Relaxed crystal structures

Mg5O4F2 (P-3m1), relaxed in r2SCAN:
{"group": "P-3m1", "cell": {"a": 2.993, "c": 14.052}, "sites": [["Mg", "1a", 0, 0, 0], ["O", "2d", "1/3", "2/3", 0.0862], ["Mg", "2d", "2/3", "1/3", 0.1724], ["O", "2c", 0, 0, 0.2586], ["Mg", "2d", "1/3", "2/3", 0.3451], ["F", "2d", "2/3", "1/3", 0.4127]]}

Mg7O6F2 (P-3m1), relaxed in r2SCAN:
{"group": "P-3m1", "cell": {"a": 2.985, "c": 19.111}, "sites": [["Mg", "1a", 0, 0, 0], ["O", "2d", "1/3", "2/3", 0.0634], ["Mg", "2d", "2/3", "1/3", 0.1268], ["O", "2c", 0, 0, 0.1903], ["Mg", "2d", "1/3", "2/3", 0.2537], ["O", "2d", "2/3", "1/3", 0.3171], ["Mg", "2c", 0, 0, 0.3808], ["F", "2d", "1/3", "2/3", 0.4308]]}

Mg19Al6O28 (R-3m), no spin, relaxed in r2SCAN:
{"group": "R-3m", "cell": {"a": 5.855, "c": 49.896}, "sites": [["Mg", "3a", 0, 0, 0], ["Mg", "6c", 0, 0, 0.3181], ["O", "6c", 0, 0, 0.3596], ["O", "18h", 0.8494, 0.1506, 0.0272], ["Al", "18h", 0.1703, 0.8297, 0.0454], ["O", "6c", 0, 0, 0.0697], ["O", "18h", 0.4868, 0.5132, 0.069], ["Mg", "6c", 0, 0, 0.4282], ["Mg", "18h", 0.8297, 0.1703, 0.0927], ["O", "6c", 0, 0, 0.2162], ["O", "18h", 0.166, 0.834, 0.118], ["Mg", "6c", 0, 0, 0.1419], ["Mg", "18h", 0.5001, 0.4999, 0.1423], ["O", "3b", 0, 0, 0.5], ["O", "9d", 0.5, 0, 0.5]]}

Mg4ZnO5 (P-1), relaxed in r2SCAN:
{"group": "P-1", "cell": {"a": 5.165, "b": 5.964, "c": 6.669, "alpha": 102.88, "beta": 82.58, "gamma": 73.2}, "sites": [["Zn", "2i", 0.1005, 0.7995, 0.7998], ["Mg", "1e", 0.5, 0.5, 0], ["Mg", "1d", 0.5, 0, 0], ["Mg", "2i", 0.2976, 0.9011, 0.4024], ["Mg", "2i", 0.7001, 0.5999, 0.6001], ["Mg", "2i", 0.1011, 0.2998, 0.8017], ["O", "2i", 0.2034, 0.8474, 0.1022], ["O", "2i", 0.5962, 0.554, 0.302], ["O", "2i", 0.0016, 0.2509, 0.5043], ["O", "2i", 0.4039, 0.9514, 0.6997], ["O", "2i", 0.7965, 0.6484, 0.9015]]}
